Relaxed surfaces of La2O3 (P-3m1)

Miller indices refer to the conventional cell with roughly a = 3.9 Å, c = 6.1 Å. A slab's termination, or an adsorbate's site, needn't be the most stable one. Unless it was free, the lattice is the bulk crystal's, which may come from another functional.

A (01-11) slab (14 La and 21 O atoms), relaxed in r2SCAN with the first 11 atoms held:
35
Lattice="3.9355 0 0 -1.9677 7.0102 0 0 0 35.3728" pbc="T T F"
O 0 3.314 14.708
La 1.968 5.184 14.968
O 0 6.313 15.64
O 1.968 1.972 16.755
La 0 3.101 17.427
O 1.968 4.971 17.686
La 0 6.841 17.946
O 0 0.96 18.618
O 0 3.629 19.733
La 1.968 4.758 20.405
O 0 6.628 20.665
O 1.968 3.959 7.91
La 0 5.06 8.516
O 0 0.118 8.946
La 1.968 1.881 9.067
O 0 3.006 9.712
O 0 5.598 10.792
La 1.968 6.762 11.427
O 1.968 1.651 11.614
La 0 3.5 12.006
O 1.968 4.622 12.686
O 0 0.335 13.767
La 1.968 1.441 14.455
La 0 1.491 20.918
O 1.968 2.597 21.606
O 1.968 5.32 22.687
La 0 6.442 23.366
O 0 1.281 23.758
La 1.968 3.18 23.946
O 0 4.344 24.581
O 0 6.936 25.66
La 0 1.05 26.306
O 1.968 2.814 26.426
La 0 4.882 26.857
O 1.968 5.983 27.463
